Relaxed crystal structures

MoSe2 (R3m), relaxed in r2SCAN+rVV10:
{"group": "R3m", "cell": {"a": 3.308, "c": 19.602}, "sites": [["Mo", "3a", 0, 0, 0], ["Se", "3a", 0, 0, 0.2489], ["Se", "3a", 0, 0, 0.4178]]}

MoSe2 (P63/mmc), relaxed in r2SCAN+rVV10:
{"group": "P6_3/mmc", "cell": {"a": 3.309, "c": 13.223}, "sites": [["Mo", "2b", 0, 0, 0.25], ["Se", "4f", "1/3", "2/3", 0.1248]]}

MoSe2 (P-6m2), relaxed in r2SCAN+rVV10:
{"group": "P-6m2", "cell": {"a": 3.302, "c": 7.165}, "sites": [["Mo", "1a", 0, 0, 0], ["Se", "2h", "1/3", "2/3", 0.2314]]}

MoSe2 (P-6m2), relaxed in r2SCAN+rVV10:
{"group": "P-6m2", "cell": {"a": 3.308, "c": 13.071}, "sites": [["Mo", "1a", 0, 0, 0], ["Mo", "1d", "1/3", "2/3", 0.5], ["Se", "2h", "1/3", "2/3", 0.1267], ["Se", "2i", "2/3", "1/3", 0.3733]]}

MoSe2 (P63mc), relaxed in r2SCAN+rVV10:
{"group": "P6_3mc", "cell": {"a": 3.307, "c": 26.16}, "sites": [["Mo", "2a", 0, 0, 0], ["Mo", "2b", "1/3", "2/3", 0.2501], ["Se", "2b", "1/3", "2/3", 0.0633], ["Se", "2b", "1/3", "2/3", 0.9367], ["Se", "2a", 0, 0, 0.1868], ["Se", "2a", 0, 0, 0.3134]]}

MoSe2 (P31m), relaxed in r2SCAN+rVV10:
{"group": "P31m", "cell": {"a": 5.935, "c": 6.244}, "sites": [["Mo", "3c", 0.2773, 0, 0], ["Se", "1a", 0, 0, 0.2953], ["Se", "2b", "1/3", "2/3", 0.2375], ["Se", "3c", 0.6546, 0, 0.743]]}
